Relaxed crystal structures

Na2BaMnV2O8 (P-3), relaxed in r2SCAN+U:
{"group": "P-3", "cell": {"a": 5.563, "c": 7.147}, "sites": [["Na", "2d", "1/3", "2/3", 0.3278], ["Ba", "1a", 0, 0, 0], ["Mn", "1b", 0, 0, 0.5], ["V", "2d", "1/3", "2/3", 0.7668], ["O", "2d", "1/3", "2/3", 1.0019], ["O", "6g", 0.0977, 0.3412, 0.6843]]}
